Relaxed structures from a DFT study of C on Zr's site in HfZrO4 (P21)

They can include metastable forms and reference structures, such as a clean host or a free molecule. Learned potentials proposed many of the starting structures, and made any amorphous part.

A periodic cell (CHf32O128Zr31, charge -2), relaxed in r2SCAN:
192
Lattice="10.1016 -10.1551 -0.0009 -10.1016 -10.1551 0.0009 -10.097 0 -10.5312" pbc="T T T"
Hf -13.958 -10.186 -10.355
Hf -3.847 -10.15 -10.356
Hf -8.92 -10.127 -10.357
Hf -13.936 -15.244 -10.326
Hf -9.039 -15.126 -10.345
Hf -19.083 -10.19 -10.342
Hf -13.955 -5.07 -10.346
Hf -8.894 -5.04 -10.332
O -8.013 -2.115 -10.028
O -2.892 -11.998 -9.873
O -12.955 -11.952 -9.82
O -7.899 -11.943 -9.842
O -12.943 -6.868 -9.825
O -7.891 -6.898 -9.833
O -2.857 -6.91 -9.847
O -7.683 -17.525 -9.381
O -15.275 -8.907 -9.353
O -0.235 -8.944 -9.394
O -10.352 -16.366 -9.304
O -10.285 -13.853 -9.32
O -5.238 -13.949 -9.32
O -10.284 -8.854 -9.317
O -5.243 -8.888 -9.336
O -10.298 -3.812 -9.317
O -5.225 -3.816 -9.323
O -0.299 -11.463 -9.204
O -15.377 -11.433 -9.157
O -5.232 -16.492 -9.128
O -10.28 -11.371 -9.137
O -5.236 -11.42 -9.121
O -10.27 -6.333 -9.111
O -5.222 -6.349 -9.11
O -12.969 -14.53 -8.593
O -7.939 -14.513 -8.64
O -2.882 -14.52 -8.598
O -7.944 -9.455 -8.595
O -2.879 -9.473 -8.611
O -12.969 -9.435 -8.604
O -7.942 -4.431 -8.569
O -8.212 -0.202 -8.482
C -7.309 -17.99 -8.203
Zr -8.92 -12.643 -8.058
Zr -3.811 -12.644 -8.063
Zr -8.898 -7.588 -8.062
Zr -3.839 -7.633 -8.065
Zr -8.853 -2.421 -8.126
Zr -13.988 -12.683 -8.047
Zr -13.956 -7.61 -8.046
Zr -6.201 -15.121 -7.762
Zr -16.463 -10.114 -7.759
Zr -11.209 -15.296 -7.739
Zr -11.273 -10.12 -7.722
Zr -6.221 -10.14 -7.735
Zr -1.039 -10.039 -7.743
Zr -6.224 -5.062 -7.708
Zr -11.239 -5.022 -7.729
O -7.245 -17.093 -7.27
O -12.262 -11.952 -7.194
O -7.186 -11.999 -7.195
O -2.132 -11.961 -7.191
O -12.264 -6.881 -7.177
O -7.191 -6.925 -7.174
O -2.153 -6.923 -7.204
O -7.099 -2.034 -7.181
O -9.894 -13.911 -6.682
O -4.84 -13.926 -6.673
O -9.908 -8.855 -6.659
O -4.882 -8.879 -6.673
O -9.876 -3.769 -6.662
O -14.941 -8.832 -6.64
O -4.839 -3.804 -6.644
O -4.93 -16.46 -6.463
O -14.952 -11.388 -6.477
O -9.896 -11.389 -6.475
O -4.85 -11.406 -6.463
O 0.221 -11.407 -6.483
O 0.175 -8.888 -6.517
O -9.891 -6.32 -6.459
O -4.836 -6.346 -6.443
O 0.052 -6.207 -6.324
O -7.23 -14.507 -5.993
O -2.182 -14.477 -5.965
O -12.289 -9.394 -5.959
O -7.249 -9.418 -5.953
O -2.232 -9.388 -5.996
O -2.209 -4.294 -5.961
O 2.905 -9.464 -5.913
O -7.195 -4.412 -5.899
Hf -11.282 -12.689 -5.455
Hf -1.146 -12.662 -5.466
Hf -1.111 -7.614 -5.455
Hf -6.188 -17.805 -5.379
Hf -6.209 -12.684 -5.435
Hf -11.263 -7.592 -5.437
Hf -6.207 -7.609 -5.426
Hf -6.207 -2.539 -5.423
Hf -8.934 -15.219 -5.103
Hf -3.862 -15.232 -5.106
Hf -13.981 -10.144 -5.114
Hf -8.926 -10.141 -5.089
Hf -3.851 -10.147 -5.114
Hf 1.142 -10.089 -5.121
Hf -8.915 -5.052 -5.091
Hf -3.851 -5.066 -5.09
O -2.843 -17.022 -4.57
O -7.897 -11.95 -4.585
O -2.841 -11.955 -4.573
O 2.2 -11.976 -4.568
O -2.828 -6.855 -4.551
O 2.226 -6.874 -4.601
O -2.85 -1.788 -4.569
O -7.885 -6.878 -4.529
O -5.226 -13.965 -4.082
O -0.185 -13.933 -4.054
O -10.284 -8.857 -4.064
O -5.232 -8.886 -4.07
O -0.19 -3.788 -4.067
O 4.868 -8.878 -4.041
O -0.209 -8.847 -3.981
O -5.23 -3.808 -4.037
O -0.181 -16.478 -3.872
O -10.279 -11.405 -3.876
O -5.23 -11.431 -3.873
O -0.184 -11.387 -3.884
O 4.879 -11.409 -3.858
O -5.197 -16.51 -3.847
O -5.241 -6.353 -3.838
O -0.122 -6.325 -3.788
O -2.882 -19.585 -3.359
O -7.922 -14.516 -3.336
O -2.879 -14.529 -3.346
O 2.153 -14.531 -3.308
O -7.939 -9.456 -3.318
O -2.89 -9.455 -3.34
O 2.161 -9.44 -3.334
O -2.877 -4.365 -3.325
Zr -3.824 -17.759 -2.763
Zr -8.917 -12.678 -2.808
Zr -3.854 -12.68 -2.81
Zr 1.193 -12.654 -2.83
Zr -8.924 -7.591 -2.797
Zr -3.826 -7.597 -2.83
Zr 1.203 -7.596 -2.77
Zr -3.862 -2.525 -2.795
Zr -6.216 -15.23 -2.471
Zr -1.174 -15.208 -2.465
Zr -6.236 -10.179 -2.471
Zr -11.284 -10.128 -2.463
Zr -1.165 -10.111 -2.46
Zr 3.871 -10.143 -2.458
Zr -1.161 -5.066 -2.459
Zr -6.234 -5.07 -2.435
O -7.164 -12.03 -1.976
O -2.11 -17.038 -1.921
O -2.149 -11.972 -1.929
O 2.901 -12.003 -1.918
O -2.124 -6.922 -1.918
O 2.935 -6.931 -1.938
O -2.152 -1.831 -1.931
O -7.219 -6.94 -1.803
O -4.846 -13.962 -1.412
O 0.189 -13.929 -1.373
O -9.918 -8.856 -1.418
O -4.858 -8.893 -1.417
O 0.202 -8.86 -1.367
O 5.236 -8.88 -1.404
O -4.872 -3.805 -1.387
O 0.199 -3.795 -1.401
O -4.823 -16.499 -1.19
O 0.295 -16.478 -1.229
O -9.907 -11.405 -1.237
O -4.829 -11.424 -1.223
O 0.205 -11.393 -1.213
O 5.24 -11.419 -1.197
O -4.8 -6.348 -1.214
O 0.218 -6.324 -1.16
O -2.183 -14.468 -0.696
O 2.859 -14.547 -0.662
O -2.189 -9.412 -0.689
O 2.862 -9.415 -0.693
O 7.882 -9.415 -0.739
O -2.191 -4.356 -0.691
O 2.915 -4.435 -0.699
O -7.223 -9.5 -0.633
Hf -6.207 -12.731 -0.185
Hf 3.878 -12.691 -0.164
Hf -1.183 -12.646 -0.177
Hf -6.104 -7.694 -0.232
Hf -1.156 -7.59 -0.152
Hf 3.901 -7.601 -0.162
Hf -1.165 -2.536 -0.168
Hf -1.09 -17.747 -0.112

A periodic cell (CHf32O128Zr31, charge -4), relaxed in r2SCAN:
192
Lattice="10.1016 -10.1551 -0.0009 -10.1016 -10.1551 0.0009 -10.097 0 -10.5312" pbc="T T T"
Hf -13.951 -10.18 -10.35
Hf -3.873 -10.165 -10.355
Hf -8.942 -10.048 -10.362
Hf -13.919 -5.068 -10.379
Hf -13.941 -15.251 -10.346
Hf -19.058 -10.082 -10.29
Hf -8.892 -5.014 -10.343
Hf -8.78 -15.415 -9.966
O -7.969 -2.045 -9.976
O -2.853 -11.961 -9.857
O -2.945 -6.949 -9.881
O -12.929 -11.959 -9.836
O -7.887 -11.726 -9.847
O -12.909 -6.867 -9.821
O -7.897 -6.867 -9.846
O -7.915 -17.576 -9.713
O -5.125 -13.977 -9.367
O -5.275 -8.894 -9.356
O -0.31 -8.934 -9.381
O -10.583 -16.352 -9.329
O -10.168 -13.897 -9.303
O -15.35 -8.929 -9.305
O -10.314 -8.81 -9.302
O -10.277 -3.771 -9.327
O -5.22 -3.821 -9.34
O -5.146 -16.53 -9.171
O -0.231 -11.422 -9.167
O -15.322 -11.46 -9.137
O -5.237 -11.445 -9.068
O -10.308 -11.341 -9.145
O -10.26 -6.293 -9.119
O -5.253 -6.344 -9.114
O -7.657 -13.987 -8.78
C -7.852 -16.68 -8.57
O -12.967 -14.53 -8.603
O -2.834 -14.514 -8.61
O -2.921 -9.471 -8.593
O -12.992 -9.441 -8.603
O -7.958 -9.371 -8.586
O -7.936 -4.406 -8.577
O -18.162 -10.145 -8.498
Zr -13.931 -12.709 -8.065
Zr -3.82 -12.664 -8.052
Zr -8.931 -12.552 -8.077
Zr -3.851 -7.625 -8.074
Zr -8.9 -7.547 -8.053
Zr -8.855 -2.417 -8.119
Zr -13.951 -7.601 -8.046
Zr -6.257 -15.232 -7.853
Zr -11.2 -15.269 -7.726
Zr -16.356 -10.213 -7.717
Zr -11.28 -10.083 -7.712
Zr -6.239 -10.117 -7.733
Zr -1.079 -10.02 -7.741
Zr -11.235 -5.008 -7.731
Zr -6.213 -5.042 -7.717
O -7.203 -17.134 -7.439
O -2.125 -11.951 -7.196
O -12.258 -11.928 -7.19
O -12.246 -6.88 -7.185
O -7.2 -6.878 -7.169
O -2.186 -6.904 -7.194
O -7.08 -2.008 -7.202
O -7.239 -11.862 -7.125
O -9.866 -13.871 -6.68
O -4.809 -13.898 -6.656
O -14.941 -8.863 -6.659
O -4.903 -8.854 -6.669
O -9.913 -8.819 -6.653
O -4.836 -3.795 -6.658
O -9.866 -3.749 -6.69
O -4.884 -16.469 -6.48
O -4.857 -11.38 -6.451
O 0.241 -11.391 -6.496
O 0.145 -8.878 -6.517
O -9.89 -6.295 -6.453
O -14.943 -11.404 -6.443
O -9.931 -11.335 -6.449
O -4.842 -6.32 -6.446
O 0.023 -6.181 -6.306
O -7.24 -14.498 -6.047
O -2.167 -14.467 -5.969
O -12.301 -9.367 -5.957
O -2.255 -9.37 -5.984
O 2.895 -9.439 -5.962
O -2.215 -4.25 -5.967
O -7.264 -9.352 -5.94
O -7.195 -4.375 -5.912
Hf -6.226 -17.793 -5.482
Hf -6.209 -12.68 -5.469
Hf -1.143 -12.644 -5.474
Hf -1.132 -7.601 -5.453
Hf -11.28 -12.655 -5.439
Hf -11.26 -7.565 -5.425
Hf -6.213 -7.575 -5.421
Hf -6.208 -2.539 -5.405
Hf -8.926 -15.188 -5.119
Hf -3.875 -15.195 -5.121
Hf -13.98 -10.122 -5.09
Hf -8.917 -10.112 -5.074
Hf -3.874 -10.129 -5.101
Hf 1.14 -10.068 -5.131
Hf -8.909 -5.032 -5.093
Hf -3.847 -5.048 -5.092
O -2.844 -17 -4.576
O -7.895 -11.933 -4.571
O -2.833 -11.93 -4.574
O 2.216 -11.937 -4.588
O 2.218 -6.863 -4.638
O -2.842 -1.758 -4.554
O -7.888 -6.844 -4.531
O -2.826 -6.828 -4.539
O -5.238 -13.943 -4.082
O -0.17 -13.917 -4.113
O -5.242 -8.857 -4.058
O -10.289 -8.833 -4.055
O 4.84 -8.842 -4.084
O -0.191 -3.762 -4.068
O -0.216 -8.828 -3.989
O -5.216 -3.787 -4.048
O -5.21 -16.476 -3.876
O -0.177 -16.453 -3.868
O -10.276 -11.383 -3.853
O -5.222 -11.412 -3.86
O -0.19 -11.366 -3.894
O -5.227 -6.326 -3.853
O 4.886 -11.392 -3.83
O -0.114 -6.3 -3.783
O -2.892 -19.558 -3.359
O -7.921 -14.49 -3.358
O -2.87 -14.495 -3.356
O 2.163 -14.497 -3.33
O -7.948 -9.445 -3.309
O -2.899 -9.431 -3.33
O 2.154 -9.433 -3.347
O -2.87 -4.338 -3.326
Zr -3.849 -17.732 -2.794
Zr -3.837 -12.664 -2.808
Zr -8.905 -12.639 -2.804
Zr 1.172 -12.64 -2.82
Zr -3.844 -7.575 -2.809
Zr 1.207 -7.579 -2.789
Zr -8.919 -7.545 -2.759
Zr -3.875 -2.512 -2.756
Zr -6.211 -15.202 -2.494
Zr -6.237 -10.148 -2.458
Zr -1.178 -10.099 -2.453
Zr -1.149 -5.031 -2.467
Zr -1.144 -15.185 -2.449
Zr 3.851 -10.156 -2.438
Zr -11.284 -10.102 -2.446
Zr -6.244 -5.063 -2.437
O -7.158 -12.019 -1.967
O 2.92 -6.885 -1.956
O -2.133 -17.025 -1.926
O 2.883 -12.016 -1.896
O -2.158 -11.934 -1.912
O -7.162 -6.955 -1.875
O -2.133 -6.877 -1.917
O -2.148 -1.81 -1.925
O 0.085 -13.824 -1.508
O -4.847 -13.949 -1.423
O -4.849 -8.879 -1.388
O 5.217 -8.873 -1.428
O -9.932 -8.82 -1.407
O 0.182 -8.813 -1.384
O -4.875 -3.805 -1.409
O 0.214 -3.756 -1.405
O -4.843 -16.481 -1.216
O 0.315 -16.429 -1.207
O -9.89 -11.353 -1.203
O -4.834 -11.412 -1.206
O 0.203 -11.337 -1.204
O -4.795 -6.335 -1.224
O 0.222 -6.287 -1.17
O 5.197 -11.43 -1.148
O 2.858 -14.589 -0.684
O -2.203 -14.46 -0.691
O -7.213 -9.492 -0.672
O -2.195 -9.38 -0.684
O 7.854 -9.425 -0.744
O 2.821 -9.335 -0.729
O 2.907 -4.395 -0.709
O -2.162 -4.311 -0.7
Hf -6.201 -12.719 -0.188
Hf -1.117 -12.695 -0.178
Hf -6.131 -7.667 -0.18
Hf -1.151 -7.557 -0.166
Hf 3.892 -7.583 -0.179
Hf -1.14 -2.485 -0.159
Hf -1.126 -17.715 -0.14
Hf 3.758 -12.784 -0.065

A periodic cell (CHf32O128Zr31, charge -3, atomic moments summing to 0.7 μB), relaxed in r2SCAN:
192
Lattice="10.1016 -10.1551 -0.0009 -10.1016 -10.1551 0.0009 -10.097 0 -10.5312" pbc="T T T"
Hf -13.93 -10.191 -10.38
Hf -3.862 -10.153 -10.36
Hf -8.917 -10.125 -10.364
Hf -13.962 -5.08 -10.352
Hf -13.947 -15.249 -10.334
Hf -8.98 -15.227 -10.278
Hf -19.115 -10.195 -10.328
Hf -8.898 -5.037 -10.338
O -8.023 -2.128 -10.029
O -2.899 -11.993 -9.878
O -2.902 -6.934 -9.863
O -12.948 -11.973 -9.826
O -7.886 -11.909 -9.841
O -12.911 -6.863 -9.822
O -7.895 -6.899 -9.846
O -7.864 -16.982 -9.65
O -15.193 -8.946 -9.351
O -0.25 -8.944 -9.394
O -10.465 -16.362 -9.303
O -5.233 -13.951 -9.336
O -10.261 -13.877 -9.316
O -10.273 -8.852 -9.326
O -5.257 -8.889 -9.348
O -10.298 -3.81 -9.322
O -5.232 -3.821 -9.329
O -0.315 -11.469 -9.199
O -15.384 -11.448 -9.173
O -5.165 -16.485 -9.1
O -10.28 -11.377 -9.142
O -5.237 -11.42 -9.116
O -10.261 -6.328 -9.116
O -5.239 -6.349 -9.114
C -7.42 -17.79 -8.553
O -12.984 -14.536 -8.596
O -2.873 -14.508 -8.6
O -7.916 -14.44 -8.621
O -2.894 -9.474 -8.612
O -12.927 -9.447 -8.618
O -7.943 -9.446 -8.598
O -7.945 -4.438 -8.573
O -8.231 -0.234 -8.465
Zr -13.983 -12.685 -8.059
Zr -3.819 -12.651 -8.065
Zr -8.918 -12.641 -8.065
Zr -13.93 -7.619 -8.051
Zr -8.897 -7.583 -8.065
Zr -3.854 -7.631 -8.07
Zr -8.858 -2.424 -8.126
Zr -6.199 -15.142 -7.76
Zr -16.461 -10.13 -7.82
Zr -11.226 -15.282 -7.731
Zr -11.259 -10.122 -7.723
Zr -6.227 -10.14 -7.733
Zr -1.059 -10.04 -7.74
Zr -6.224 -5.058 -7.71
Zr -11.24 -5.022 -7.734
O -7.177 -17.048 -7.429
O -12.26 -11.957 -7.197
O -7.194 -11.979 -7.182
O -2.143 -11.962 -7.189
O -12.241 -6.881 -7.182
O -7.192 -6.924 -7.179
O -2.182 -6.915 -7.197
O -7.08 -2.038 -7.21
O -9.894 -13.904 -6.675
O -4.834 -13.925 -6.664
O -9.904 -8.851 -6.659
O -4.893 -8.875 -6.672
O -14.97 -8.84 -6.691
O -9.879 -3.766 -6.668
O -4.838 -3.801 -6.651
O -4.886 -16.465 -6.453
O -14.959 -11.379 -6.5
O -9.9 -11.384 -6.463
O -4.854 -11.403 -6.456
O 0.211 -11.409 -6.485
O 0.144 -8.89 -6.521
O -9.884 -6.316 -6.462
O -4.848 -6.34 -6.44
O 0.032 -6.204 -6.326
O -7.226 -14.504 -5.978
O -2.177 -14.478 -5.966
O -12.303 -9.378 -5.971
O -2.252 -9.386 -5.994
O 2.875 -9.431 -6.007
O -2.218 -4.287 -5.956
O -7.253 -9.413 -5.944
O -7.201 -4.403 -5.909
Hf -6.217 -17.793 -5.47
Hf -1.152 -12.664 -5.466
Hf -1.136 -7.609 -5.453
Hf -11.287 -12.686 -5.45
Hf -6.214 -12.681 -5.434
Hf -11.255 -7.586 -5.435
Hf -6.214 -7.603 -5.422
Hf -6.207 -2.539 -5.432
Hf -8.94 -15.216 -5.115
Hf -3.863 -15.221 -5.103
Hf -13.993 -10.133 -5.134
Hf -8.927 -10.139 -5.08
Hf -3.865 -10.139 -5.102
Hf 1.137 -10.083 -5.143
Hf -8.916 -5.052 -5.092
Hf -3.857 -5.072 -5.082
O -2.835 -17.014 -4.572
O -7.904 -11.953 -4.578
O 2.203 -11.966 -4.589
O -2.846 -11.948 -4.569
O 2.213 -6.875 -4.64
O -2.858 -1.775 -4.577
O -7.892 -6.878 -4.54
O -2.841 -6.857 -4.536
O -5.229 -13.951 -4.076
O -0.186 -13.934 -4.065
O -10.291 -8.862 -4.067
O -5.243 -8.876 -4.061
O 4.847 -8.858 -4.098
O -0.196 -3.787 -4.067
O -0.218 -8.85 -3.993
O -5.232 -3.803 -4.047
O -5.205 -16.496 -3.862
O -0.177 -16.478 -3.871
O -10.284 -11.407 -3.869
O -5.241 -11.415 -3.859
O -0.18 -11.391 -3.887
O 4.873 -11.398 -3.874
O -5.238 -6.347 -3.829
O -0.128 -6.325 -3.792
O -2.901 -19.582 -3.369
O 2.166 -9.43 -3.373
O -7.93 -14.516 -3.338
O -2.879 -14.519 -3.343
O 2.155 -14.53 -3.319
O -7.943 -9.462 -3.299
O -2.901 -9.455 -3.327
O -2.878 -4.354 -3.327
Zr -3.841 -17.75 -2.791
Zr -8.921 -12.675 -2.805
Zr -3.856 -12.674 -2.807
Zr 1.189 -12.667 -2.824
Zr -8.911 -7.586 -2.777
Zr -3.864 -7.601 -2.784
Zr 1.2 -7.596 -2.791
Zr -3.876 -2.524 -2.803
Zr -6.217 -15.23 -2.485
Zr -1.167 -15.211 -2.46
Zr -11.3 -10.126 -2.469
Zr -1.166 -10.117 -2.47
Zr 3.863 -10.134 -2.48
Zr -1.167 -5.066 -2.461
Zr -6.23 -10.154 -2.445
Zr -6.249 -5.095 -2.411
O -7.179 -12.007 -1.961
O 2.926 -6.93 -1.957
O -2.134 -17.039 -1.924
O -2.151 -11.968 -1.922
O 2.894 -11.979 -1.934
O -2.14 -6.911 -1.915
O -2.163 -1.835 -1.938
O -7.211 -6.942 -1.838
O -4.854 -13.962 -1.416
O 0.177 -13.937 -1.392
O -9.936 -8.861 -1.421
O -4.882 -8.897 -1.398
O 0.208 -8.861 -1.388
O 5.225 -8.876 -1.428
O -4.869 -3.809 -1.395
O 0.195 -3.795 -1.404
O -4.839 -16.495 -1.202
O 0.266 -16.486 -1.232
O -9.924 -11.406 -1.233
O -4.835 -11.43 -1.223
O 0.207 -11.397 -1.213
O 5.231 -11.416 -1.207
O -4.837 -6.359 -1.165
O 0.218 -6.323 -1.17
O -2.195 -14.475 -0.696
O 2.838 -14.493 -0.683
O -2.177 -9.399 -0.702
O 2.853 -9.404 -0.713
O 7.868 -9.426 -0.743
O -2.188 -4.356 -0.693
O 2.91 -4.437 -0.707
O -7.259 -9.468 -0.562
Hf -6.216 -12.739 -0.192
Hf -1.159 -12.678 -0.178
Hf 3.869 -12.693 -0.172
Hf -1.147 -7.587 -0.16
Hf 3.894 -7.6 -0.176
Hf -1.179 -2.54 -0.171
Hf -1.117 -17.748 -0.121
Hf -6.202 -7.691 -0.061

A periodic cell (CHf32O128Zr31, charge -1, atomic moments summing to 0.7 μB), relaxed in r2SCAN:
192
Lattice="10.1016 -10.1551 -0.0009 -10.1016 -10.1551 0.0009 -10.097 0 -10.5312" pbc="T T T"
Hf -13.958 -15.243 -10.352
Hf -13.923 -10.181 -10.36
Hf -19.084 -10.08 -10.368
Hf -8.922 -10.131 -10.362
Hf -3.865 -10.142 -10.356
Hf -13.966 -5.06 -10.37
Hf -8.92 -5.062 -10.358
Hf -9.012 -15.215 -10.323
O -2.913 -6.931 -9.871
O -7.959 -17.148 -9.752
O -12.917 -11.961 -9.822
O -2.842 -11.953 -9.839
O -7.886 -11.923 -9.833
O -12.935 -6.857 -9.827
O -7.893 -6.859 -9.83
O -7.815 -1.613 -9.74
O -0.282 -8.951 -9.391
O -10.465 -16.365 -9.315
O -5.245 -13.953 -9.327
O -10.267 -13.88 -9.327
O -15.259 -8.929 -9.348
O -10.279 -8.851 -9.328
O -5.265 -8.886 -9.345
O -10.281 -3.784 -9.331
O -5.233 -3.809 -9.338
O -5.217 -16.489 -9.155
O -15.267 -11.451 -9.095
O -10.269 -11.379 -9.134
O -5.223 -11.424 -9.118
O -0.139 -11.417 -9.114
O -10.276 -6.322 -9.113
O -5.247 -6.344 -9.125
C -7.515 -17.856 -8.671
O -7.803 -19.189 -8.629
O -12.978 -14.557 -8.608
O -7.939 -14.517 -8.634
O -2.888 -14.511 -8.612
O -2.909 -9.462 -8.605
O -12.943 -9.422 -8.614
O -7.942 -9.434 -8.606
O -7.924 -4.33 -8.62
Zr -8.922 -12.659 -8.066
Zr -3.832 -12.655 -8.056
Zr -13.953 -7.611 -8.084
Zr -8.911 -7.59 -8.059
Zr -3.861 -7.624 -8.074
Zr -13.913 -12.738 -8.045
Zr -8.917 -2.517 -8.049
Zr -6.217 -15.174 -7.782
Zr -11.215 -15.303 -7.734
Zr -16.278 -10.197 -7.723
Zr -11.258 -10.123 -7.727
Zr -6.233 -10.148 -7.739
Zr -1.109 -10.049 -7.726
Zr -11.288 -5.053 -7.727
Zr -6.224 -5.063 -7.734
O -7.231 -17.208 -7.539
O -7.197 -11.998 -7.19
O -2.136 -11.97 -7.194
O -12.245 -11.945 -7.186
O -12.281 -6.884 -7.176
O -7.215 -6.888 -7.178
O -2.177 -6.926 -7.203
O -7.198 -1.804 -7.178
O -4.852 -13.959 -6.679
O -9.901 -13.919 -6.675
O -14.95 -8.903 -6.695
O -9.913 -8.858 -6.661
O -4.898 -8.879 -6.676
O -9.925 -3.804 -6.669
O -4.887 -3.802 -6.67
O -4.962 -16.512 -6.475
O -14.943 -11.424 -6.453
O -9.891 -11.395 -6.464
O -4.858 -11.422 -6.455
O 0.228 -11.436 -6.481
O 0.143 -8.926 -6.535
O -9.91 -6.331 -6.464
O -4.858 -6.336 -6.458
O 0.04 -6.222 -6.336
O -7.241 -14.53 -6.001
O -2.211 -14.485 -5.965
O 2.889 -9.465 -5.984
O -12.292 -9.397 -5.963
O -7.261 -9.408 -5.966
O -2.258 -9.396 -5.983
O -7.265 -4.316 -5.971
O -2.239 -4.267 -5.982
Hf -1.178 -12.672 -5.452
Hf -1.131 -7.62 -5.459
Hf -6.241 -17.843 -5.439
Hf -11.27 -12.689 -5.447
Hf -6.224 -12.702 -5.44
Hf -11.27 -7.599 -5.429
Hf -6.219 -7.607 -5.433
Hf -6.228 -2.531 -5.419
Hf -8.95 -15.222 -5.115
Hf -3.896 -15.246 -5.105
Hf -13.954 -10.153 -5.093
Hf -8.926 -10.14 -5.084
Hf -3.878 -10.149 -5.099
Hf 1.137 -10.101 -5.128
Hf -8.932 -5.062 -5.096
Hf -3.862 -5.069 -5.098
O 2.207 -6.886 -4.657
O -2.864 -17.029 -4.58
O -7.892 -11.953 -4.567
O -2.855 -11.954 -4.569
O 2.203 -11.954 -4.559
O -7.897 -6.86 -4.556
O -2.833 -6.848 -4.556
O -2.837 -1.777 -4.556
O -5.245 -13.963 -4.079
O -0.199 -13.943 -4.067
O -10.296 -8.865 -4.062
O -5.247 -8.877 -4.068
O 4.859 -8.868 -4.092
O -5.241 -3.794 -4.062
O -0.203 -3.792 -4.067
O -0.214 -8.855 -4
O -5.232 -16.498 -3.85
O -0.19 -16.485 -3.878
O -10.27 -11.409 -3.852
O -0.187 -11.396 -3.886
O 4.878 -11.409 -3.855
O -5.24 -6.34 -3.859
O -5.241 -11.431 -3.845
O -0.132 -6.328 -3.797
O -2.896 -19.585 -3.354
O -2.902 -14.531 -3.354
O 2.176 -9.414 -3.372
O -7.933 -14.509 -3.346
O 2.154 -14.518 -3.343
O -7.937 -9.441 -3.338
O -2.9 -9.448 -3.337
O -2.893 -4.362 -3.331
Zr -3.857 -17.745 -2.785
Zr -8.912 -12.678 -2.799
Zr -3.862 -12.686 -2.8
Zr 1.181 -12.668 -2.821
Zr -8.911 -7.585 -2.797
Zr -3.848 -7.59 -2.822
Zr 1.19 -7.596 -2.789
Zr -3.863 -2.525 -2.792
Zr -6.229 -15.205 -2.469
Zr -1.184 -15.217 -2.467
Zr -11.296 -10.128 -2.459
Zr -6.236 -10.143 -2.46
Zr -1.174 -10.119 -2.474
Zr 3.859 -10.144 -2.471
Zr -1.174 -5.058 -2.468
Zr -6.247 -5.07 -2.445
O -2.148 -17.039 -1.926
O -7.219 -11.974 -1.894
O -2.161 -11.967 -1.928
O 2.891 -11.985 -1.922
O -7.202 -6.901 -1.883
O -2.143 -6.903 -1.917
O 2.891 -6.878 -1.928
O -2.144 -1.833 -1.927
O 0.18 -13.95 -1.395
O -4.874 -13.946 -1.405
O -9.923 -8.862 -1.412
O -4.856 -8.881 -1.408
O 0.2 -8.859 -1.389
O 5.215 -8.871 -1.425
O -4.873 -3.799 -1.396
O 0.186 -3.782 -1.402
O -4.863 -16.483 -1.201
O 0.252 -16.493 -1.249
O -9.898 -11.387 -1.175
O -4.859 -11.416 -1.178
O 0.204 -11.4 -1.215
O 5.242 -11.417 -1.194
O -4.813 -6.337 -1.216
O 0.199 -6.323 -1.174
O -2.205 -14.469 -0.709
O 2.839 -14.512 -0.685
O -7.256 -9.391 -0.701
O -2.178 -9.401 -0.699
O 2.842 -9.396 -0.714
O 7.868 -9.422 -0.741
O -2.191 -4.323 -0.693
O 2.837 -4.291 -0.691
Hf -1.159 -12.673 -0.186
Hf 3.865 -12.694 -0.169
Hf -6.147 -7.654 -0.192
Hf -1.161 -7.594 -0.165
Hf 3.883 -7.603 -0.172
Hf -1.167 -2.517 -0.164
Hf -1.141 -17.744 -0.125
Hf -6.223 -12.668 -0.143
